Relaxed structures: Imma Zn2SnO4(010) [spinel (110)] on F-43m HoNiSb(110)

1 cell of Zn2SnO4(010) on 2 of HoNiSb(110), with [100] along [001]; the film is strained by +4.8% and +2.4% in the plane and −2.1% along its normal. The learned potential PET-MAD placed the film on the substrate, for up to three pairs of terminations. DFT then relaxed up to 6 Å on each side of the interface, with the rest of the substrate held and the rest of the film rigid, and the same atoms of each slab alone.

The interface (20 Ho, 20 Ni, 64 O, 20 Sb, 16 Sn and 32 Zn atoms), relaxed in r2SCAN+rVV10:
172
Lattice="0 6.2729 0 -8.8712 0 0 0 0 60.48" pbc="T T F"
Sb -6.654 0.062 7.723
Sb -2.218 0.062 7.723
Ho -6.656 3.187 7.78
Ho -2.221 3.187 7.78
Ni -4.439 1.501 7.975
Ni -0.004 1.501 7.975
Sb -4.438 3.149 10.019
Sb -0.002 3.149 10.019
Ni -6.654 4.68 10.038
Ni -2.218 4.68 10.038
Ho -4.435 6.272 10.043
Ho 0 6.272 10.043
Sb -6.653 0 12.278
Sb -2.218 0 12.278
Ni -4.436 1.568 12.278
Ni 0 1.568 12.278
Ho -6.653 3.136 12.278
Ho -2.218 3.136 12.278
Ho -4.436 0 14.496
Ho 0 0 14.496
Sb -4.436 3.136 14.496
Sb 0 3.136 14.496
Ni -6.653 4.705 14.496
Ni -2.218 4.705 14.496
Sb -6.653 0 16.714
Sb -2.218 0 16.714
Ni -4.436 1.568 16.714
Ni 0 1.568 16.714
Ho -6.653 3.136 16.714
Ho -2.218 3.136 16.714
Ho -4.436 0 18.932
Ho 0 0 18.932
Sb -4.436 3.136 18.932
Sb 0 3.136 18.932
Ni -6.653 4.705 18.932
Ni -2.218 4.705 18.932
Sb -6.653 0 21.15
Sb -2.218 0 21.15
Ni -4.436 1.568 21.15
Ni 0 1.568 21.15
Ho -6.653 3.136 21.15
Ho -2.218 3.136 21.15
Sb -4.424 3.139 23.345
Sb -0.015 3.125 23.332
Ni -6.65 4.707 23.338
Ho -4.454 0.006 23.403
Ni -2.223 4.712 23.363
Ho -8.857 6.257 23.377
Ni -0.022 1.556 25.535
Ho -6.65 3.094 25.476
Ho -2.228 3.093 25.554
Sb -2.213 6.268 25.582
Sb -6.654 0.024 25.663
Ni -4.425 1.563 25.678
Sb -8.785 3.324 27.541
Ni -6.664 4.693 27.626
Sb -4.524 3.307 27.66
Ni -2.201 4.318 27.941
Ho -0.274 0.305 28.196
Ho -4.098 0.099 28.331
O -2.125 6.051 29.06
O -4.226 2.063 29.373
Sn -2.156 2.621 29.852
Sn -6.81 5.47 29.92
O -0.394 1.401 30.228
O -4.808 5.611 30.271
O -6.798 0.789 31.439
Zn -1.426 6.009 31.373
O -2.71 1.256 31.493
Zn -8.093 2.363 31.537
O -2.444 4.06 31.452
O -7.016 4.161 31.498
Zn -4.736 1.025 31.603
Zn -4.515 4.315 31.707
O -4.615 2.687 32.842
Sn -2.5 2.637 32.987
Sn -7.009 5.683 32.981
O -4.918 5.761 33.02
O -0.198 5.774 32.999
O -0.448 2.592 33.106
O -7.008 0.905 34.487
Zn -0.32 1.044 34.517
O -2.544 1.183 34.506
Zn -5.781 2.605 34.523
O -2.528 4.069 34.511
Zn -0.339 4.184 34.508
O -7.029 4.281 34.52
Zn -3.726 5.77 34.594
O -0.49 2.612 35.924
O -0.192 5.754 35.923
Sn -2.558 2.613 36.033
Sn -6.995 5.749 36.034
O -4.627 2.617 36.144
O -4.926 5.749 36.143
O -6.984 0.923 37.559
Zn -4.778 1.046 37.559
O -2.568 1.168 37.56
Zn -8.231 2.626 37.56
O -2.564 4.063 37.56
Zn -4.776 4.184 37.56
O -6.989 4.299 37.56
Zn -1.321 5.739 37.56
O -4.628 2.617 38.976
O -4.926 5.748 38.978
Sn -2.559 2.613 39.087
Sn -6.994 5.75 39.086
O -0.49 2.613 39.197
O -0.192 5.754 39.197
O -7 0.927 40.613
Zn -0.341 1.047 40.614
O -2.554 1.162 40.613
Zn -5.757 2.602 40.614
O -2.548 4.059 40.613
Zn -0.342 4.183 40.613
O -7.004 4.305 40.613
Zn -3.795 5.762 40.613
O -0.49 2.612 42.031
O -0.192 5.754 42.03
Sn -2.558 2.613 42.14
Sn -6.995 5.749 42.141
O -4.627 2.617 42.251
O -4.926 5.749 42.25
O -6.984 0.923 43.666
Zn -4.778 1.046 43.666
O -2.568 1.168 43.667
Zn -8.231 2.626 43.667
O -2.564 4.063 43.667
Zn -4.776 4.184 43.667
O -6.989 4.299 43.667
Zn -1.321 5.739 43.667
O -4.628 2.617 45.083
O -4.926 5.748 45.084
Sn -2.559 2.613 45.194
Sn -6.994 5.75 45.193
O -0.49 2.613 45.304
O -0.192 5.754 45.304
O -7 0.927 46.72
Zn -0.341 1.047 46.721
O -2.554 1.162 46.72
Zn -5.757 2.602 46.721
O -2.548 4.059 46.72
Zn -0.342 4.183 46.72
O -7.004 4.305 46.72
Zn -3.795 5.762 46.72
O -0.49 2.612 48.138
O -0.192 5.754 48.137
Sn -2.558 2.613 48.247
Sn -6.995 5.749 48.248
O -4.633 2.613 48.331
O -4.921 5.752 48.331
Zn -4.777 1.045 49.71
Zn -8.136 2.611 49.663
Zn -4.776 4.182 49.708
Zn -1.417 5.75 49.663
O -6.921 0.919 49.763
O -2.634 1.17 49.762
O -2.633 4.055 49.763
O -6.921 4.306 49.763
O -4.672 2.611 51.206
O -0.516 2.613 51.2
O -4.881 5.747 51.206
O -0.167 5.75 51.199
Sn -2.62 2.612 51.404
Sn -6.933 5.748 51.403
Zn -6.281 2.609 52.261
Zn -3.273 5.748 52.258
Zn -0.341 1.046 52.399
Zn -0.34 4.181 52.399
O -7.261 1.026 52.677
O -2.295 1.059 52.676
O -7.258 4.194 52.675
O -2.293 4.165 52.677

The strained slab of Imma Zn2SnO4(010) [spinel (110)] alone (64 O, 16 Sn and 32 Zn atoms), relaxed in r2SCAN+rVV10:
112
Lattice="0 6.2729 0 -8.8712 0 0 0 0 36" pbc="T T F"
O -0.414 2.566 6.572
O -0.308 5.703 6.572
O -4.255 2.565 6.683
O -5.339 5.701 6.684
Sn -2.301 2.566 6.819
Sn -7.293 5.702 6.82
Zn -4.797 0.997 8.023
Zn -4.796 4.134 8.023
O -7.061 0.918 8.253
O -2.532 1.078 8.253
Zn -8.278 2.566 8.272
O -2.532 4.054 8.253
O -7.061 4.215 8.254
Zn -1.315 5.703 8.272
O -4.686 2.567 9.534
O -4.907 5.703 9.534
Sn -2.647 2.567 9.762
Sn -6.946 5.703 9.763
O -0.57 2.567 9.881
O -0.152 5.704 9.88
Zn -5.763 2.567 11.235
Zn -3.83 5.703 11.235
O -6.984 0.879 11.267
Zn -0.36 1 11.254
O -2.609 1.119 11.267
O -2.607 4.016 11.266
Zn -0.361 4.136 11.254
O -6.986 4.255 11.268
O -0.51 2.567 12.674
O -0.212 5.708 12.673
Sn -2.578 2.568 12.783
Sn -7.015 5.704 12.784
O -4.647 2.572 12.893
O -4.946 5.704 12.893
O -7.003 0.877 14.309
Zn -4.797 1.001 14.309
O -2.588 1.123 14.309
Zn -8.251 2.58 14.31
O -2.584 4.018 14.31
Zn -4.796 4.138 14.31
O -7.009 4.253 14.31
Zn -1.341 5.693 14.31
O -4.647 2.572 15.726
O -4.946 5.703 15.727
Sn -2.579 2.568 15.837
Sn -7.014 5.704 15.836
O -0.51 2.567 15.947
O -0.211 5.708 15.947
O -7.02 0.882 17.363
Zn -0.36 1.002 17.364
O -2.573 1.117 17.363
Zn -5.777 2.557 17.364
O -2.568 4.013 17.363
Zn -0.362 4.137 17.363
O -7.024 4.259 17.363
Zn -3.815 5.717 17.363
O -0.51 2.567 18.781
O -0.212 5.708 18.78
Sn -2.578 2.568 18.89
Sn -7.015 5.704 18.891
O -4.647 2.572 19
O -4.946 5.704 19
O -7.003 0.877 20.416
Zn -4.797 1.001 20.416
O -2.588 1.123 20.416
Zn -8.251 2.58 20.417
O -2.584 4.018 20.416
Zn -4.796 4.138 20.417
O -7.009 4.253 20.417
Zn -1.341 5.693 20.417
O -4.647 2.572 21.833
O -4.946 5.703 21.834
Sn -2.579 2.568 21.944
Sn -7.014 5.704 21.943
O -0.51 2.567 22.053
O -0.211 5.708 22.054
O -7.02 0.882 23.47
Zn -0.36 1.002 23.471
O -2.573 1.117 23.47
Zn -5.777 2.557 23.47
O -2.568 4.013 23.47
Zn -0.362 4.137 23.47
O -7.024 4.259 23.47
Zn -3.815 5.717 23.47
O -0.51 2.567 24.888
O -0.212 5.708 24.887
Sn -2.578 2.568 24.997
Sn -7.015 5.704 24.997
O -4.653 2.567 25.081
O -4.94 5.706 25.081
Zn -8.156 2.566 26.413
Zn -1.437 5.705 26.413
O -6.94 0.874 26.513
Zn -4.796 0.999 26.46
O -2.654 1.124 26.512
O -2.652 4.01 26.513
Zn -4.796 4.137 26.458
O -6.941 4.26 26.512
O -0.187 5.705 27.949
O -4.692 2.566 27.956
O -0.536 2.568 27.95
O -4.901 5.701 27.956
Sn -2.64 2.567 28.154
Sn -6.953 5.702 28.153
Zn -6.301 2.564 29.01
Zn -3.293 5.702 29.008
Zn -0.361 1 29.149
Zn -0.359 4.136 29.149
O -7.281 0.98 29.427
O -2.315 1.014 29.425
O -7.278 4.149 29.425
O -2.313 4.12 29.427

The interface (20 Ho, 20 Ni, 64 O, 20 Sb, 16 Sn and 32 Zn atoms), relaxed in r2SCAN+rVV10:
172
Lattice="0 6.2729 0 -8.8712 0 0 0 0 60.48" pbc="T T F"
Sb -6.654 0.062 7.544
Sb -2.218 0.062 7.544
Ho -6.656 3.187 7.601
Ho -2.221 3.187 7.601
Ni -4.439 1.501 7.796
Ni -0.004 1.501 7.796
Sb -4.438 3.149 9.84
Sb -0.002 3.149 9.84
Ni -6.654 4.68 9.858
Ni -2.218 4.68 9.858
Ho -4.435 6.272 9.864
Ho 0 6.272 9.864
Sb -6.653 0 12.099
Sb -2.218 0 12.099
Ni -4.436 1.568 12.099
Ni 0 1.568 12.099
Ho -6.653 3.136 12.099
Ho -2.218 3.136 12.099
Ho -4.436 0 14.317
Ho 0 0 14.317
Sb -4.436 3.136 14.317
Sb 0 3.136 14.317
Ni -6.653 4.705 14.317
Ni -2.218 4.705 14.317
Sb -6.653 0 16.534
Sb -2.218 0 16.534
Ni -4.436 1.568 16.534
Ni 0 1.568 16.534
Ho -6.653 3.136 16.534
Ho -2.218 3.136 16.534
Ho -4.436 0 18.752
Ho 0 0 18.752
Sb -4.436 3.136 18.752
Sb 0 3.136 18.752
Ni -6.653 4.705 18.752
Ni -2.218 4.705 18.752
Sb -6.653 0 20.97
Sb -2.218 0 20.97
Ni -4.436 1.568 20.97
Ni 0 1.568 20.97
Ho -6.653 3.136 20.97
Ho -2.218 3.136 20.97
Ho -0.011 0.004 23.237
Sb -8.869 3.138 23.156
Sb -4.436 3.128 23.153
Ni -6.661 4.724 23.166
Ni -2.218 4.715 23.164
Ho -4.431 6.266 23.236
Ho -6.642 3.113 25.32
Ho -2.218 3.108 25.322
Ni -4.438 1.526 25.446
Sb -6.668 0.031 25.477
Sb -2.227 0.033 25.546
Ni -8.864 1.553 25.477
Sb -8.851 3.348 27.349
Sb -4.455 3.349 27.368
Ni -2.203 4.609 27.44
Ni -6.744 4.752 27.499
Ho -4.608 0.136 28.114
Ho -0.017 0.065 28.11
O -4.876 1.576 29.933
O -0.052 1.728 29.93
Zn -3.659 3.335 29.919
Zn -6.798 4.978 29.891
O -4.606 5.109 29.993
O -0.325 5.139 30.014
Zn -6.88 1.769 30.164
Zn -1.024 0.391 30.95
O -7.095 3.446 31.229
Sn -0.325 3.444 31.187
O -6.798 0.171 31.419
O -2.361 3.318 31.404
Sn -4.723 0.211 31.453
O -2.694 0.266 31.741
O -0.309 1.93 32.821
Zn -5.964 3.391 32.944
O -0.344 4.799 32.881
Zn -7.944 0.203 33.024
O -4.761 1.693 32.965
Zn -2.592 1.871 33.007
Zn -2.54 4.923 33.023
O -4.72 5.035 32.985
O -2.37 3.37 34.34
O -2.694 0.244 34.405
Sn -0.292 3.346 34.416
Sn -4.749 0.229 34.488
O -7.119 3.358 34.542
O -6.814 0.222 34.601
Zn -1.552 0.235 35.986
O -4.757 1.672 35.986
Zn -6.969 1.793 35.987
O -0.311 1.908 35.986
Zn -3.514 3.348 35.986
O -0.305 4.804 35.985
Zn -6.97 4.928 35.985
O -4.761 5.05 35.986
O -6.82 0.226 37.402
O -7.118 3.357 37.404
Sn -4.752 0.222 37.513
Sn -0.316 3.359 37.513
O -2.683 0.221 37.623
O -2.384 3.363 37.623
Zn -7.949 0.211 39.04
O -4.741 1.668 39.039
Zn -2.535 1.792 39.039
O -0.326 1.914 39.039
Zn -5.988 3.371 39.04
O -0.321 4.809 39.039
Zn -2.533 4.929 39.04
O -4.746 5.044 39.039
O -2.683 0.221 40.457
O -2.385 3.363 40.456
Sn -4.751 0.222 40.566
Sn -0.316 3.358 40.567
O -6.82 0.226 40.677
O -7.118 3.358 40.676
Zn -1.552 0.235 42.093
O -4.757 1.672 42.093
Zn -6.969 1.793 42.093
O -0.311 1.908 42.093
Zn -3.514 3.348 42.093
O -0.305 4.804 42.092
Zn -6.97 4.928 42.092
O -4.761 5.05 42.093
O -6.82 0.226 43.509
O -7.118 3.357 43.511
Sn -4.752 0.222 43.62
Sn -0.316 3.359 43.62
O -2.683 0.221 43.73
O -2.384 3.363 43.73
Zn -7.949 0.211 45.147
O -4.741 1.668 45.146
Zn -2.535 1.792 45.146
O -0.326 1.914 45.146
Zn -5.988 3.371 45.147
O -0.321 4.809 45.146
Zn -2.533 4.929 45.147
O -4.746 5.044 45.146
O -2.683 0.221 46.564
O -2.385 3.363 46.563
Sn -4.751 0.222 46.673
Sn -0.316 3.358 46.674
O -6.82 0.226 46.784
O -7.118 3.358 46.783
Zn -1.571 0.221 48.225
O -4.724 1.671 48.19
Zn -6.968 1.792 48.203
O -0.346 1.909 48.191
Zn -3.495 3.359 48.225
O -0.343 4.807 48.191
Zn -6.969 4.927 48.202
O -4.726 5.045 48.189
O -6.766 0.22 49.581
O -7.173 3.357 49.582
Sn -4.689 0.221 49.695
Sn -0.379 3.357 49.696
O -2.644 0.221 49.922
O -2.423 3.357 49.921
Zn -7.925 0.221 51.199
O -4.789 1.716 51.206
O -0.283 1.858 51.206
Zn -6.013 3.355 51.2
O -0.28 4.853 51.205
O -4.789 4.997 51.205
Zn -2.535 1.789 51.424
Zn -2.533 4.927 51.426
Sn -5.019 0.218 52.639
Sn -0.05 3.355 52.639
O -3.064 0.217 52.758
O -2.005 3.357 52.76
O -6.907 0.222 52.885
O -7.035 3.358 52.884

The strained slab of Imma Zn2SnO4(010) [spinel (110)] alone (64 O, 16 Sn and 32 Zn atoms), relaxed in r2SCAN+rVV10:
112
Lattice="0 6.2729 0 -8.8712 0 0 0 0 36" pbc="T T F"
O -5.031 1.762 6.576
O -0.059 1.796 6.577
O -5.03 4.932 6.577
O -0.058 4.899 6.576
Zn -6.98 1.78 6.866
Zn -6.98 4.916 6.865
Zn -1.031 0.211 7.004
Zn -4.058 3.347 7.004
Sn -4.703 0.211 7.843
Sn -0.386 3.348 7.843
O -2.655 0.211 8.042
O -2.434 3.348 8.041
O -6.806 0.211 8.063
O -7.154 3.348 8.063
O -4.693 1.654 9.482
Zn -2.544 1.78 9.54
O -0.395 1.906 9.482
O -0.395 4.791 9.482
Zn -2.544 4.917 9.542
O -4.693 5.043 9.482
Zn -8.046 0.212 9.605
Zn -5.913 3.348 9.605
O -2.691 0.213 10.913
O -2.398 3.348 10.914
Sn -4.762 0.212 10.993
Sn -0.327 3.349 10.992
O -6.825 0.214 11.143
O -7.135 3.348 11.143
Zn -1.563 0.225 12.532
O -4.768 1.663 12.532
Zn -6.98 1.783 12.533
O -0.322 1.898 12.532
Zn -3.525 3.338 12.533
O -0.316 4.795 12.532
Zn -6.981 4.919 12.531
O -4.772 5.04 12.532
O -6.831 0.217 13.949
O -7.129 3.348 13.95
Sn -4.763 0.212 14.059
Sn -0.326 3.349 14.059
O -2.694 0.212 14.169
O -2.395 3.353 14.169
Zn -7.96 0.202 15.586
O -4.752 1.658 15.585
Zn -2.545 1.782 15.585
O -0.336 1.904 15.585
Zn -5.998 3.362 15.586
O -0.332 4.799 15.585
Zn -2.544 4.92 15.586
O -4.757 5.035 15.585
O -2.694 0.211 17.003
O -2.396 3.353 17.002
Sn -4.762 0.213 17.112
Sn -0.327 3.349 17.113
O -6.831 0.217 17.223
O -7.129 3.348 17.222
Zn -1.563 0.225 18.639
O -4.768 1.663 18.639
Zn -6.98 1.783 18.64
O -0.322 1.898 18.639
Zn -3.525 3.338 18.64
O -0.316 4.795 18.639
Zn -6.981 4.919 18.638
O -4.772 5.04 18.639
O -6.831 0.217 20.056
O -7.129 3.348 20.057
Sn -4.763 0.212 20.166
Sn -0.326 3.349 20.166
O -2.694 0.212 20.276
O -2.395 3.353 20.276
Zn -7.96 0.202 21.693
O -4.752 1.658 21.692
Zn -2.545 1.782 21.692
O -0.336 1.904 21.692
Zn -5.998 3.362 21.693
O -0.332 4.799 21.692
Zn -2.544 4.92 21.693
O -4.757 5.035 21.692
O -2.694 0.211 23.11
O -2.396 3.353 23.109
Sn -4.762 0.213 23.219
Sn -0.327 3.349 23.22
O -6.831 0.217 23.33
O -7.129 3.348 23.329
O -4.735 1.662 24.736
Zn -6.979 1.782 24.749
O -0.356 1.9 24.737
O -0.354 4.798 24.738
Zn -6.98 4.917 24.749
O -4.736 5.035 24.735
Zn -1.582 0.211 24.771
Zn -3.506 3.349 24.771
O -6.777 0.211 26.127
O -7.184 3.347 26.128
Sn -4.699 0.211 26.241
Sn -0.389 3.347 26.242
O -2.655 0.211 26.468
O -2.434 3.348 26.468
Zn -7.936 0.211 27.746
Zn -6.024 3.346 27.747
O -4.8 1.707 27.752
O -0.294 1.849 27.753
O -0.291 4.844 27.752
O -4.8 4.987 27.751
Zn -2.546 1.78 27.97
Zn -2.543 4.918 27.972
Sn -5.03 0.209 29.186
Sn -0.061 3.345 29.185
O -3.075 0.208 29.305
O -2.015 3.348 29.307
O -6.918 0.212 29.431
O -7.045 3.348 29.43
